Relaxed structures from a DFT study of an O vacancy near the interface of HfO2/SiO2 on Si(001)

They can include metastable forms and reference structures, such as a clean host or a free molecule. Learned potentials proposed many of the starting structures, and made any amorphous part.

A periodic cell (H8Hf66O259Si244, charge +1, net moment 1 μB), relaxed in HSE06:
577
Lattice="10.8885 10.8885 0 -10.8885 10.8885 0 1.0762 -0.3654 37.9438" pbc="T T T"
O -8.03 13.609 0.143
O 2.858 13.608 0.144
O -2.561 8.103 0.2
O -2.561 18.994 0.203
Si -1.422 9.259 0.266
Si -6.854 14.733 0.289
Si 4.035 14.73 0.29
Si -1.42 20.148 0.269
Si 1.6 1.724 0.419
Si 2.008 7.048 0.378
Si -6.782 9.383 0.426
Si 4.107 9.382 0.426
Si 1.6 12.611 0.42
Si 2.009 17.936 0.376
Si -3.681 6.968 0.498
Si -3.68 17.857 0.5
Si -1.709 3.568 0.619
Si -3.379 12.68 0.581
Si 7.51 12.679 0.581
Si -1.708 14.457 0.62
Si 0.247 8.143 1.548
Si 0.248 19.031 1.549
Si -8.057 10.938 1.621
Si 2.832 10.937 1.62
Si 3.029 5.455 1.717
Si -5.251 8.189 1.745
Si 5.638 8.189 1.746
Si -2.404 10.898 1.714
Si 8.485 10.898 1.716
Si -5.215 13.664 1.662
Si 5.674 13.663 1.662
Si 3.03 16.343 1.716
Si -2.575 5.381 1.801
Si -2.575 16.27 1.802
Si 0.106 2.758 1.853
Si 0.106 13.646 1.853
Si -1.099 6.79 2.995
Si -9.358 9.531 2.997
Si 1.531 9.531 2.997
Si -3.853 9.566 3.045
Si 7.036 9.566 3.046
Si -6.616 12.263 2.978
Si 4.273 12.262 2.977
Si -1.098 17.678 2.995
Si 1.562 4.155 3.066
Si -6.544 6.796 3.122
Si 4.345 6.796 3.123
Si 1.562 15.042 3.065
Si -1.102 1.288 3.189
Si -3.962 4.104 3.156
Si -1.102 12.176 3.188
Si -3.963 14.993 3.157
Si -2.537 2.705 4.431
Si 0.215 5.486 4.437
Si -7.974 8.187 4.38
Si -2.481 8.161 4.366
Si 2.914 8.187 4.38
Si -5.256 10.912 4.38
Si 5.632 10.912 4.38
Si -7.958 13.625 4.374
Si -2.537 13.592 4.43
Si 2.93 13.624 4.373
Si 0.216 16.373 4.436
Si -2.481 19.05 4.366
Si -5.243 5.464 4.531
Si -10.629 10.833 4.491
Si 0.259 10.833 4.491
Si -5.244 16.353 4.532
Si -1.155 4.089 5.766
Si 4.253 4.079 5.797
Si -3.83 6.833 5.797
Si 1.57 6.843 5.773
Si -6.601 9.54 5.754
Si -1.15 9.494 5.788
Si 4.287 9.541 5.754
Si -3.905 12.249 5.772
Si 6.983 12.25 5.773
Si -9.281 12.258 5.781
Si 1.608 12.257 5.78
Si -1.154 14.976 5.765
Si 4.253 14.967 5.795
Si -3.829 17.722 5.797
Si 1.571 17.731 5.772
Si -1.15 20.383 5.788
Si 0.214 2.727 7.123
Si 2.911 5.471 7.127
Si -5.225 8.189 7.128
Si 5.663 8.19 7.128
Si -2.523 10.884 7.104
Si 8.365 10.885 7.104
Si -5.249 13.616 7.13
Si 0.215 13.614 7.123
Si 5.638 13.616 7.131
Si 2.912 16.358 7.126
Si -2.495 5.447 7.156
Si 0.208 8.157 7.157
Si -7.934 10.904 7.151
Si 2.953 10.905 7.152
Si -2.493 16.335 7.155
Si 0.209 19.045 7.156
Si -1.172 1.361 8.464
Si -3.889 4.081 8.487
Si 1.561 4.115 8.479
Si -6.592 6.808 8.479
Si -1.144 6.807 8.527
Si 4.296 6.81 8.48
Si -9.316 9.528 8.487
Si -3.86 9.546 8.491
Si 1.572 9.53 8.489
Si 7.028 9.547 8.49
Si -1.17 12.248 8.464
Si -6.572 12.266 8.513
Si 4.314 12.267 8.514
Si -3.887 14.969 8.486
Si 1.562 15.002 8.479
Si -1.142 17.694 8.525
Si 2.954 2.784 9.824
Si 5.649 5.446 9.848
Si -7.935 8.18 9.846
Si 2.953 8.182 9.848
Si 0.17 10.869 9.819
Si 11.058 10.868 9.815
Si -2.539 13.594 9.841
Si 8.348 13.595 9.842
Si 2.952 13.672 9.828
Si -5.24 5.446 9.85
Si 0.211 5.443 9.874
Si -2.52 8.179 9.868
Si 8.368 8.178 9.864
Si -5.192 10.911 9.858
Si 5.695 10.914 9.858
Si 0.213 16.329 9.873
Si 1.563 1.378 11.057
Si 1.56 12.269 11.065
Si -1.203 4.085 11.181
Si -3.9 6.817 11.205
Si 1.585 6.823 11.204
Si 6.988 6.819 11.202
Si -6.532 9.533 11.184
Si 4.355 9.538 11.186
Si 9.707 9.539 11.25
Si -1.2 14.972 11.18
Si 1.587 17.709 11.205
Si 4.316 4.106 11.255
Si -1.182 9.541 11.254
Si -3.859 12.246 11.273
Si 7.027 12.247 11.275
Si 4.316 14.994 11.259
Si 0.174 2.654 12.414
Si -7.92 10.972 12.385
Si 2.968 10.978 12.393
Si 0.171 13.544 12.426
Si -2.546 16.354 12.55
Si -2.549 5.465 12.557
Si 2.965 5.518 12.589
Si -5.205 8.181 12.619
Si 0.221 8.176 12.566
Si 5.683 8.184 12.616
Si -5.211 13.618 12.639
Si 5.677 13.62 12.646
Si 2.966 16.406 12.594
Si 0.22 19.063 12.562
Si 8.331 10.849 12.683
Si -2.556 10.853 12.688
Si 1.53 4.043 13.687
Si -9.219 9.604 13.728
Si 1.668 9.608 13.733
Si 1.529 14.936 13.695
Si -1.158 6.817 13.913
Si -6.609 12.203 13.91
Si -1.107 12.216 13.925
Si 4.278 12.209 13.921
Si 9.788 12.211 13.908
Si -1.159 17.705 13.91
Si -6.634 6.924 14.035
Si 4.251 6.928 14.027
Si -3.873 15.015 13.994
Si 7.015 15.014 14.007
Si -3.884 9.48 14.137
Si 7.005 9.48 14.136
Si 2.619 2.517 15.042
Si 0.044 5.179 15.046
Si 0.562 0.186 15.143
Si 2.618 13.415 15.057
Si 0.044 16.074 15.053
Si -2.161 2.969 15.165
Si -7.607 8.78 15.201
Si 3.284 8.782 15.202
Si -5.79 10.405 15.214
Si 5.1 10.407 15.216
Si 0.564 11.079 15.152
Si -2.168 13.873 15.176
Si -5.029 5.771 15.297
Si 5.856 5.768 15.277
Si -2.646 7.847 15.449
Si 8.237 7.839 15.445
O 1.563 1.395 15.585
O 1.564 12.29 15.595
O -1.048 4.084 15.652
O -1.051 14.984 15.662
O -3.824 6.768 15.761
O 7.057 6.762 15.76
H 0.829 5.801 16.135
H 0.822 16.696 16.147
O 3.04 3.328 16.387
O 3.027 14.235 16.402
O -2.736 13.137 16.521
O 8.175 13.088 16.499
O 0.322 21.144 16.549
O 0.329 10.26 16.558
H -5.513 10.834 16.615
H 5.381 10.829 16.619
O 5.115 5.374 16.675
O 2.507 8.665 16.677
O 5.129 16.29 16.709
O 2.5 19.551 16.674
O -1.971 8.106 16.937
O -1.973 18.975 16.935
Si 1.301 9.371 17.521
Si 1.295 20.261 17.515
Si 2.575 3.39 17.929
O 6.471 14.429 17.899
O -0.849 5.936 17.987
Si -3.022 13.642 18.025
Si 7.864 13.614 17.991
Si 2.592 14.287 17.953
O -4.396 14.493 17.978
O -0.839 16.819 18.024
O 1.059 3.993 18.066
Si 5.289 4.672 18.101
O 1.081 14.897 18.13
Si 5.32 15.538 18.11
Si -1.089 7.525 18.176
O 0.349 8.261 18.21
Si -1.091 18.411 18.179
O 0.342 19.153 18.211
O -1.673 3.498 18.483
O -1.647 14.377 18.529
O 3.81 4.216 18.608
Si -0.392 4.512 18.628
O -8.229 12.802 18.555
O 2.673 12.802 18.562
O 3.835 15.104 18.626
O -8.92 10.269 18.685
O 1.977 10.267 18.692
Si -0.374 15.407 18.68
O -3.424 12.409 18.964
O 7.478 12.402 18.965
O -4.937 5.57 19.288
O 5.848 5.654 19.271
Si -8.829 11.661 19.505
Si 2.07 11.66 19.508
O -1.856 7.772 19.618
O -1.871 18.666 19.614
O 0.556 1.275 19.882
O 0.566 12.165 19.884
O -4.23 10.092 19.975
O 6.655 10.098 19.973
O -0.18 4.745 20.205
Si -3.361 11.449 20.243
Si 7.535 11.449 20.247
O -0.19 15.651 20.268
O -1.767 11.157 20.443
O 9.123 11.144 20.457
Si -4.516 5.196 20.805
Si -4.58 16.127 20.76
O -7.965 11.502 20.857
O 2.933 11.506 20.864
Si -0.501 11.93 21.042
O -3.139 15.42 20.97
Si -0.5 1.04 21.05
O -3.078 4.548 21.111
Si -1.693 8.003 21.213
Si -1.701 18.883 21.208
Hf -4.906 8.802 21.283
Hf 5.974 8.829 21.29
O -5.637 15.086 21.432
O 5.259 15.063 21.434
O -4.536 6.668 21.506
O 6.362 6.681 21.502
O -0.55 8.972 21.635
O -3.816 12.115 21.636
O 7.072 12.103 21.642
O -0.547 19.827 21.644
O 3.217 5.787 21.678
O 3.215 16.664 21.689
Hf -1.174 4.481 21.816
Hf -1.349 15.323 21.759
O -0.857 2.424 21.895
O -6.759 8.247 21.864
O 4.139 8.248 21.862
O -0.872 13.325 21.877
O -3.05 8.561 22.023
O 7.838 8.568 22.03
O -1.605 17.451 22.043
O -1.571 6.59 22.062
O 2.836 3.174 22.183
Si 3.862 4.4 22.195
O 1.544 7.737 22.16
O 2.829 14.071 22.217
Si 3.881 15.286 22.205
O 1.526 18.579 22.204
O 0.156 0.291 22.332
O 0.15 11.199 22.333
Si 3.004 7.221 22.375
Si 3.004 18.101 22.382
O -5.472 10.264 22.575
O 5.389 10.287 22.583
Hf -7.764 11.941 22.766
Hf 3.158 11.918 22.773
Hf 0.687 9.261 23.139
Hf 0.684 20.149 23.149
O 0.385 4.819 23.152
Hf -3.311 6.652 23.314
Hf 7.561 6.702 23.323
O -8.301 9.974 23.281
O 2.595 9.977 23.291
Hf -4.312 11.745 23.518
Hf 6.587 11.751 23.529
O -6.004 12.829 23.57
O 4.899 12.842 23.588
O 1.582 1.836 23.725
O 1.605 12.688 23.743
O 3.854 4.626 23.847
O -4.418 5.033 23.833
O -4.346 15.933 23.845
Hf -0.454 1.57 23.942
O -2.035 4.886 23.948
Hf -0.442 12.46 23.942
O 3.86 15.516 23.856
O -1.924 15.718 23.869
O 3.349 7.243 24.046
O -5.007 7.63 24.046
O 5.873 7.63 24.045
O -2.474 12.886 23.996
O 8.403 12.898 24.003
O 3.358 18.136 24.048
Hf -6.445 9.216 24.128
Hf 4.438 9.22 24.148
Hf 1.84 3.848 24.181
Hf 1.92 14.67 24.219
Hf -0.468 6.053 24.731
O 0.568 7.852 24.668
O -0.252 10.643 24.733
O 10.629 10.638 24.732
O 0.527 18.756 24.695
O -2.169 7.453 24.783
Hf -0.52 16.961 24.788
O -2.19 18.326 24.814
O -4.672 10.176 24.899
O 6.237 10.165 24.895
Hf 5.049 5.924 25
Hf -3.379 14.488 25.027
Hf 7.507 14.523 25.017
Hf 5.053 16.833 25.002
O -7.177 11.224 25.073
O 3.733 11.224 25.08
O 0.139 14.009 25.24
O 1.382 16.408 25.237
O 0.119 3.081 25.262
O 1.377 5.505 25.454
O -4.306 12.591 25.517
O 6.588 12.573 25.541
Hf -6.355 13.083 25.703
Hf 4.575 13.073 25.727
O 2.721 3.023 25.89
O 2.733 13.915 25.888
O -5.295 14.906 25.914
O 5.589 14.908 25.934
Hf 2.156 7.332 26.012
O -7.188 8.779 26.031
O 3.715 8.787 26.043
Hf 2.156 18.231 25.988
O -4.2 6.285 26.34
O 6.687 6.29 26.352
O 3.76 6.039 26.505
O -2.276 9.783 26.521
O 8.615 9.775 26.537
O 3.712 16.901 26.484
O -1.102 6.013 26.607
O -1.08 16.881 26.625
Hf -2.586 7.593 26.785
Hf 8.275 7.61 26.838
Hf -0.36 10.445 26.789
Hf 10.534 10.453 26.789
Hf -4.062 10.653 26.759
Hf 6.832 10.657 26.766
O 1.466 11.681 26.848
O 1.465 0.788 26.859
O -2.902 3.771 26.915
O 1.282 9.14 26.874
Hf -7.867 10.481 26.922
Hf 3.02 10.478 26.929
O -2.892 14.662 26.908
O 1.281 20.024 26.875
O -0.954 1.474 27.049
O -0.952 12.372 27.036
Hf 0.939 2.726 27.167
Hf 0.923 13.601 27.187
O -6.187 11.794 27.342
O 4.708 11.784 27.356
O -4.381 8.838 27.564
O 6.521 8.829 27.576
Hf -4.375 4.926 27.907
Hf -4.38 15.819 27.908
O -0.915 7.948 28.024
O 1.912 17.778 28.029
O -0.928 18.814 28.045
O 1.95 6.921 28.065
O -0.499 3.93 28.203
O -3.624 12.043 28.18
O 7.268 12.04 28.189
O -0.504 14.814 28.212
O 2.246 3.797 28.32
O 2.243 14.677 28.305
Hf -2.019 13.394 28.394
Hf 8.877 13.403 28.39
Hf 3.376 5.482 28.498
O -2.866 6.188 28.549
O -5.974 14.576 28.461
O 4.91 14.574 28.468
Hf 3.372 16.368 28.485
O -2.863 17.076 28.552
Hf -0.934 5.87 28.755
O -5.685 6.413 28.831
Hf -0.93 16.75 28.796
O 5.218 6.406 28.852
O -8.11 9.714 28.876
O 2.77 9.735 28.885
O -0.265 10.348 28.864
O 10.624 10.33 28.865
Hf 0.828 8.523 28.98
Hf 0.833 19.407 28.976
Hf -5.295 12.777 29.208
Hf 5.603 12.78 29.218
O 0.922 12.77 29.348
O 0.922 1.878 29.354
Hf -5.124 8.348 29.395
Hf 5.763 8.346 29.41
O -3.582 14.373 29.411
O 7.301 14.366 29.416
O -5.484 10.501 29.649
O 5.409 10.497 29.657
O -7.162 12.407 29.89
O 3.73 12.41 29.895
O 0.182 6.944 30.107
O 0.201 17.828 30.117
Hf 2.353 2.982 30.207
Hf 2.357 13.873 30.205
O -1.615 12.776 30.272
O 9.273 12.769 30.27
O 2.896 5.114 30.376
O -3.518 8.223 30.38
O 7.376 8.219 30.383
O 2.882 16.001 30.363
Hf -7.28 10.378 30.531
Hf 3.614 10.385 30.536
Hf 0.006 11.381 30.59
Hf 10.894 11.38 30.585
O -1.342 4.658 30.757
O -1.337 15.559 30.759
O -6.47 8.499 30.9
O 4.413 8.498 30.904
O 0.889 9.369 30.883
O 0.907 20.254 30.879
O -5.034 13.395 31.242
O 5.859 13.386 31.249
Hf -2.961 14.141 31.413
Hf 7.934 14.139 31.413
O 1.943 0.855 31.599
O 1.939 11.748 31.6
O 1.065 3.695 31.666
O 1.066 14.583 31.664
Si -3.175 8.412 31.946
Si 7.724 8.412 31.948
Si -0.303 4.504 31.974
Si -0.297 15.396 31.979
O 3.512 3.396 32.059
O -3.817 4.928 32.092
O 3.519 14.289 32.05
O -3.814 15.82 32.093
O -1.715 7.847 32.189
Hf 0.273 7.872 32.151
O -1.702 18.737 32.184
Hf 0.287 18.766 32.155
O 2.403 7.222 32.261
O -3.419 9.956 32.326
O 7.481 9.956 32.325
O -1.011 10.994 32.273
O 9.888 10.992 32.277
O 2.411 18.112 32.259
Hf 2.522 5.197 32.468
Si -6.06 13.492 32.514
Si 4.829 13.491 32.515
Hf 2.53 16.088 32.466
O 0.359 5.821 32.614
O -3.073 12.599 32.627
O 7.824 12.598 32.63
O 0.366 16.711 32.619
O -7.682 9.847 32.697
O 3.2 9.849 32.696
O -4.379 7.595 32.764
O 6.521 7.597 32.766
Si -2.477 11.142 32.932
Si 8.422 11.141 32.934
O -6.641 12.009 32.861
O 4.241 12.01 32.862
O 4.734 16.849 32.947
O 4.738 5.967 32.953
Hf -6.822 7.966 32.973
Hf 4.056 7.964 32.977
Si -8.151 11.369 32.994
Si 2.731 11.37 32.995
O -1.113 3.6 33.083
Si -4.506 5.945 33.105
Si 6.386 5.95 33.108
O -1.113 14.49 33.082
O 0.288 8.719 33.936
O -5.46 14.194 33.852
O 5.426 14.193 33.854
O 0.295 19.611 33.939
O 1.918 0.788 34.309
O 1.912 11.676 34.31
O 2.446 5.221 34.421
O 2.449 16.108 34.419
O -3.702 5.844 34.516
O -3.698 16.732 34.518
O -2.623 10.964 34.551
O 8.272 10.961 34.553
Si -0.9 3.439 34.747
Si -0.9 14.328 34.748
O 3.414 7.632 34.823
O 3.423 18.517 34.818
O 0.623 2.884 35.087
O 0.623 13.773 35.089
O -1.632 7.46 35.248
O -1.626 18.348 35.248
O 3.486 2.525 35.329
O -1.261 4.909 35.294
O -2.094 13.395 35.256
O 3.486 13.409 35.33
O 8.795 13.394 35.258
O -1.257 15.798 35.295
Si 2.443 6.467 35.448
Si -0.141 8.138 35.372
Si -5.779 13.675 35.384
Si 5.11 13.671 35.385
Si 2.449 17.355 35.446
Si -0.136 19.028 35.374
Si 1.955 1.949 35.454
Si -2.407 6.059 35.488
O -4.686 12.456 35.514
O 6.204 12.453 35.512
Si 1.954 12.837 35.456
Si -2.403 16.949 35.489
Si -3.074 12.134 35.569
Si 7.816 12.132 35.569
O 0.935 6.987 35.72
O 0.942 17.878 35.72
O -0.087 9.214 36.613
O -5.455 14.676 36.626
O 5.435 14.672 36.627
O -0.082 20.102 36.616
O 1.872 1.251 36.909
O 2.863 5.904 36.909
O 1.87 12.139 36.91
O 2.869 16.791 36.907
O -3.03 5.997 36.982
O -3.026 16.887 36.983
O -2.738 11.685 37.069
O 8.15 11.684 37.07
H -0.162 3.623 37.228
H -5.062 9.591 37.158
H 5.827 9.589 37.157
H -0.161 14.512 37.229
O -6.791 7.889 37.894
O 4.099 7.887 37.895
